Relaxed structures from a DFT study of Hf in place of Al at the 180° domain wall on (10-10) in wurtzite AlN

They can include metastable forms and reference structures, such as a clean host or a free molecule. Learned potentials proposed many of the starting structures, and made any amorphous part.

The defect with the wall at one place (Al107HfN108, charge +1), relaxed in r2SCAN+rVV10:
216
Lattice="9.9454 0 0 0 9.3111 0 -0.0006 1.5534 24.2525" pbc="T T T"
N 2.726 2.242 0.94
Al 4.645 2.242 0.944
N 7.698 2.242 0.939
Al 9.617 2.242 0.94
N 2.726 5.346 0.94
Al 4.645 5.346 0.944
N 7.698 5.346 0.939
Al 9.617 5.346 0.94
N 2.726 8.449 0.941
Al 4.645 8.449 0.944
N 7.698 8.449 0.94
Al 9.617 8.449 0.942
N 0.256 0.69 1.808
Al 2.143 0.69 1.797
N 5.229 0.69 1.812
Al 7.115 0.69 1.797
N 0.256 3.794 1.805
Al 2.143 3.794 1.795
N 5.229 3.794 1.811
Al 7.115 3.794 1.795
N 0.256 6.897 1.809
Al 2.143 6.898 1.797
N 5.229 6.898 1.812
Al 7.115 6.897 1.797
N 2.734 0.691 3.599
Al 4.628 0.691 3.599
N 7.707 0.691 3.599
Al 9.601 0.691 3.594
N 2.735 3.794 3.596
Al 4.629 3.794 3.597
N 7.706 3.794 3.597
Al 9.6 3.794 3.588
N 2.734 6.897 3.599
Al 4.628 6.897 3.599
N 7.707 6.897 3.599
Al 9.601 6.897 3.594
N 0.248 2.246 4.483
Al 2.147 2.244 4.48
N 5.22 2.243 4.494
Al 7.117 2.243 4.482
N 0.248 5.342 4.483
Al 2.147 5.344 4.48
N 5.22 5.345 4.494
Al 7.117 5.345 4.482
N 0.248 8.45 4.485
Al 2.146 8.45 4.482
N 5.219 8.45 4.495
Al 7.117 8.45 4.482
N 2.733 2.246 6.281
Al 4.629 2.245 6.276
N 7.703 2.245 6.284
Al 9.6 2.252 6.26
N 2.733 5.342 6.281
Al 4.629 5.343 6.276
N 7.703 5.344 6.284
Al 9.599 5.337 6.26
N 2.73 8.45 6.286
Al 4.627 8.45 6.278
N 7.705 8.45 6.284
Al 9.601 8.45 6.263
N 0.245 0.701 7.15
Al 2.143 0.696 7.158
N 5.217 0.691 7.18
Al 7.11 0.692 7.16
N 0.244 3.794 7.18
Al 2.143 3.794 7.169
N 5.216 3.794 7.184
Al 7.112 3.794 7.171
N 0.245 6.887 7.15
Al 2.143 6.892 7.158
N 5.217 6.897 7.18
Al 7.11 6.896 7.16
Al 9.593 0.722 8.91
Al 9.593 6.867 8.911
N 2.732 0.705 8.963
Al 4.624 0.704 8.96
N 7.697 0.688 8.972
N 2.723 3.794 8.974
Al 4.624 3.794 8.968
N 7.704 3.794 8.974
Al 9.6 3.794 8.962
N 2.732 6.884 8.963
Al 4.624 6.884 8.96
N 7.697 6.901 8.972
N 0.282 8.45 9.733
Al 2.187 8.45 9.813
Al 7.061 8.45 9.824
N 0.234 2.236 9.876
Al 2.137 2.246 9.861
N 5.215 2.244 9.873
Al 7.106 2.246 9.856
Al 2.137 5.343 9.861
N 5.215 5.345 9.873
Al 7.106 5.343 9.856
N 0.234 5.353 9.876
N 5.176 8.45 9.872
N 7.701 2.237 11.66
N 2.74 2.257 11.657
Al 4.622 2.258 11.666
Al 9.587 2.289 11.671
N 2.74 5.332 11.657
Al 4.622 5.331 11.666
Al 9.587 5.3 11.671
N 7.701 5.352 11.66
N 2.663 8.45 11.665
Hf 9.656 8.45 11.677
Al 4.594 8.45 11.672
N 7.614 8.45 11.661
Al 2.154 3.795 12.543
N 5.211 3.795 12.544
Al 7.123 3.795 12.539
Al 7.061 6.87 12.544
Al 7.062 10.03 12.544
N 0.284 0.81 12.614
N 0.233 3.795 12.552
N 0.284 6.779 12.614
Al 2.221 6.857 12.576
N 5.154 6.896 12.551
Al 2.221 10.043 12.576
N 5.154 10.004 12.551
Al 0.336 3.795 14.439
N 2.256 3.795 14.417
Al 5.317 3.795 14.431
N 7.238 3.795 14.409
N 2.287 6.897 14.441
Al 5.293 6.896 14.444
N 7.218 6.896 14.404
N 2.287 10.004 14.441
Al 5.293 10.004 14.444
N 7.218 10.004 14.404
Al 0.378 6.871 14.493
Al 0.378 10.029 14.493
Al 7.809 2.243 15.288
Al 2.85 2.257 15.306
N 4.732 2.25 15.299
N 9.699 2.252 15.315
Al 2.85 5.333 15.307
N 4.732 5.339 15.299
Al 7.809 5.347 15.288
N 9.699 5.337 15.315
Al 2.856 8.45 15.315
N 4.734 8.45 15.304
Al 7.806 8.45 15.277
N 9.707 8.45 15.28
N 2.249 2.246 17.089
Al 5.329 2.245 17.101
N 7.222 2.243 17.078
Al 0.353 2.25 17.113
Al 0.353 5.34 17.113
N 2.249 5.344 17.089
Al 5.329 5.345 17.101
N 7.222 5.347 17.078
Al 0.351 8.45 17.104
N 2.245 8.45 17.089
Al 5.334 8.45 17.102
N 7.228 8.45 17.072
Al 2.838 3.795 17.991
N 4.735 3.795 17.98
Al 7.807 3.795 17.982
N 9.704 3.795 17.99
Al 2.837 6.897 17.987
N 4.735 6.899 17.977
Al 7.809 6.898 17.979
N 9.707 6.899 17.977
Al 2.837 10.004 17.987
N 4.735 10.002 17.977
Al 7.809 10.003 17.979
N 9.707 10.002 17.977
Al 0.348 3.795 19.785
N 2.246 3.795 19.774
Al 5.322 3.795 19.779
N 7.218 3.795 19.767
Al 0.348 6.899 19.779
N 2.246 6.899 19.77
Al 5.322 6.899 19.777
N 7.219 6.899 19.765
Al 0.348 10.002 19.779
N 2.246 10.003 19.77
Al 5.322 10.003 19.777
N 7.219 10.002 19.764
Al 2.838 2.243 20.664
N 4.733 2.243 20.663
Al 7.81 2.243 20.66
N 9.705 2.242 20.663
Al 2.838 5.348 20.664
N 4.733 5.348 20.662
Al 7.81 5.347 20.66
N 9.705 5.348 20.663
Al 2.838 8.451 20.662
N 4.733 8.451 20.661
Al 7.811 8.451 20.659
N 9.705 8.451 20.661
N 7.211 2.243 22.448
N 7.211 5.348 22.448
N 2.239 8.451 22.45
N 7.211 8.451 22.448
Al 0.351 2.243 22.463
N 2.238 2.243 22.451
Al 5.324 2.243 22.462
Al 0.351 5.348 22.463
N 2.238 5.347 22.451
Al 5.324 5.347 22.462
Al 0.351 8.451 22.462
Al 5.324 8.451 22.462
Al 2.823 3.795 23.316
N 4.742 3.795 23.32
Al 7.794 3.795 23.314
N 9.714 3.795 23.318
Al 2.823 6.899 23.316
N 4.742 6.899 23.32
Al 7.794 6.899 23.314
N 9.714 6.9 23.319
Al 2.823 10.002 23.317
N 4.742 10.002 23.321
Al 7.795 10.002 23.315
N 9.714 10.002 23.32

The defect with the wall at one place (Al107HfN108, charge +1), relaxed in r2SCAN+rVV10:
216
Lattice="9.9454 0 0 0 9.3111 0 -0.0006 1.5534 24.2525" pbc="T T T"
N 2.728 2.241 0.94
Al 4.646 2.242 0.943
N 7.699 2.242 0.939
Al 9.619 2.241 0.941
N 2.728 5.346 0.94
Al 4.646 5.346 0.943
N 7.699 5.346 0.94
Al 9.618 5.346 0.941
N 2.727 8.449 0.941
Al 4.646 8.449 0.944
N 7.699 8.449 0.941
Al 9.618 8.449 0.943
N 0.257 0.69 1.809
Al 2.145 0.69 1.797
N 5.23 0.69 1.812
Al 7.117 0.69 1.797
N 0.258 3.794 1.805
Al 2.145 3.794 1.794
N 5.23 3.794 1.81
Al 7.116 3.794 1.796
N 0.258 6.897 1.809
Al 2.145 6.897 1.797
N 5.23 6.897 1.812
Al 7.117 6.897 1.798
N 2.735 0.691 3.599
Al 4.63 0.69 3.599
N 7.708 0.691 3.6
Al 9.602 0.691 3.594
N 2.736 3.794 3.596
Al 4.63 3.794 3.597
N 7.707 3.794 3.598
Al 9.601 3.794 3.588
N 2.735 6.897 3.599
Al 4.63 6.897 3.599
N 7.708 6.897 3.6
Al 9.602 6.897 3.594
N 0.249 2.246 4.484
Al 2.148 2.244 4.48
N 5.221 2.243 4.494
Al 7.118 2.243 4.483
N 0.249 5.342 4.484
Al 2.148 5.344 4.48
N 5.221 5.345 4.494
Al 7.118 5.345 4.483
N 0.249 8.45 4.486
Al 2.147 8.45 4.482
N 5.22 8.45 4.495
Al 7.119 8.45 4.483
N 2.734 2.246 6.281
Al 4.63 2.245 6.276
N 7.704 2.245 6.285
Al 9.6 2.252 6.26
N 2.734 5.342 6.281
Al 4.63 5.343 6.276
N 7.704 5.344 6.285
Al 9.6 5.336 6.26
N 2.73 8.45 6.286
Al 4.628 8.45 6.278
N 7.706 8.45 6.286
Al 9.602 8.45 6.263
N 0.245 0.702 7.151
Al 2.144 0.697 7.159
N 5.218 0.691 7.18
Al 7.111 0.693 7.163
N 0.244 3.794 7.181
Al 2.144 3.794 7.17
N 5.217 3.794 7.185
Al 7.113 3.794 7.173
N 0.245 6.887 7.151
Al 2.144 6.892 7.159
N 5.218 6.897 7.18
Al 7.112 6.896 7.163
Al 9.591 0.723 8.909
Al 9.592 6.866 8.909
N 2.733 0.706 8.962
Al 4.625 0.705 8.959
N 7.697 0.688 8.974
N 2.724 3.794 8.974
Al 4.625 3.795 8.967
N 7.704 3.794 8.977
Al 9.599 3.795 8.962
N 2.733 6.883 8.962
Al 4.625 6.884 8.959
N 7.697 6.901 8.974
N 0.285 8.451 9.728
Al 2.19 8.45 9.813
Al 7.064 8.45 9.833
N 0.235 2.236 9.878
Al 2.141 2.246 9.865
N 5.215 2.244 9.873
Al 7.109 2.246 9.865
Al 2.141 5.343 9.865
N 5.215 5.345 9.873
Al 7.109 5.343 9.865
N 0.236 5.353 9.878
N 5.177 8.45 9.871
N 7.695 2.239 11.668
N 2.734 2.255 11.659
Al 4.626 2.255 11.661
Al 9.591 2.29 11.669
N 2.734 5.334 11.659
Al 4.627 5.334 11.661
Al 9.591 5.299 11.67
N 7.696 5.35 11.668
N 2.65 8.45 11.665
Al 4.6 8.45 11.668
N 7.617 8.45 11.666
Hf 9.662 8.45 11.667
N 0.244 3.794 12.579
Al 2.141 3.795 12.568
N 5.216 3.795 12.568
Al 7.105 3.795 12.568
N 0.288 6.782 12.642
Al 2.191 6.855 12.591
N 5.176 6.897 12.568
Al 7.06 6.871 12.579
Al 2.191 10.046 12.591
N 5.176 10.003 12.568
Al 7.06 10.03 12.58
N 0.287 10.118 12.642
N 2.735 3.795 14.357
Al 4.625 3.795 14.374
N 7.713 3.795 14.353
Al 9.599 3.795 14.388
N 2.742 6.895 14.376
Al 4.625 6.896 14.39
N 7.707 6.896 14.35
Al 9.591 6.868 14.436
N 2.742 10.006 14.376
Al 4.625 10.005 14.39
N 7.707 10.004 14.35
Al 9.591 10.032 14.436
N 5.211 2.246 15.233
Al 7.126 2.25 15.238
Al 2.158 2.25 15.249
Al 2.158 5.339 15.249
N 5.211 5.343 15.233
Al 7.126 5.34 15.238
N 0.232 8.45 15.23
Al 2.158 8.45 15.241
N 5.213 8.45 15.232
Al 7.127 8.45 15.235
N 0.237 2.259 15.264
N 0.237 5.331 15.264
Al 0.344 2.249 17.143
N 2.263 2.245 17.115
Al 5.311 2.244 17.122
N 7.233 2.244 17.104
Al 0.344 5.34 17.143
N 2.263 5.345 17.115
Al 5.311 5.346 17.122
N 7.233 5.346 17.104
Al 0.34 8.45 17.129
N 2.256 8.45 17.106
Al 5.314 8.45 17.121
N 7.236 8.45 17.101
Al 2.846 3.795 17.984
N 4.731 3.795 17.981
Al 7.813 3.795 17.978
N 9.699 3.795 17.996
Al 2.843 6.899 17.978
N 4.729 6.9 17.977
Al 7.813 6.898 17.975
N 9.701 6.899 17.982
Al 2.843 10.002 17.978
N 4.729 10.001 17.977
Al 7.813 10.003 17.975
N 9.701 10.002 17.982
Al 0.353 3.795 19.791
N 2.249 3.795 19.772
Al 5.326 3.795 19.782
N 7.22 3.795 19.768
Al 0.353 6.899 19.784
N 2.248 6.899 19.768
Al 5.325 6.899 19.78
N 7.221 6.899 19.765
Al 0.353 10.002 19.784
N 2.248 10.002 19.768
Al 5.325 10.002 19.78
N 7.221 10.002 19.765
Al 2.839 2.242 20.661
N 4.734 2.242 20.661
Al 7.811 2.243 20.659
N 9.706 2.241 20.664
Al 2.839 5.348 20.661
N 4.734 5.348 20.661
Al 7.811 5.347 20.659
N 9.706 5.348 20.664
Al 2.839 8.451 20.66
N 4.734 8.451 20.66
Al 7.811 8.451 20.658
N 9.706 8.451 20.662
N 7.213 2.243 22.449
N 7.213 5.347 22.449
N 2.24 8.451 22.45
N 7.213 8.451 22.448
Al 0.353 2.242 22.464
N 2.24 2.243 22.45
Al 5.326 2.243 22.462
Al 0.353 5.348 22.464
N 2.24 5.347 22.451
Al 5.326 5.347 22.462
Al 0.353 8.451 22.463
Al 5.326 8.451 22.462
Al 2.824 3.795 23.315
N 4.744 3.795 23.32
Al 7.796 3.795 23.314
N 9.715 3.795 23.319
Al 2.825 6.899 23.316
N 4.744 6.899 23.32
Al 7.796 6.899 23.315
N 9.715 6.9 23.319
Al 2.824 10.002 23.316
N 4.744 10.002 23.32
Al 7.796 10.002 23.315
N 9.716 10.002 23.32
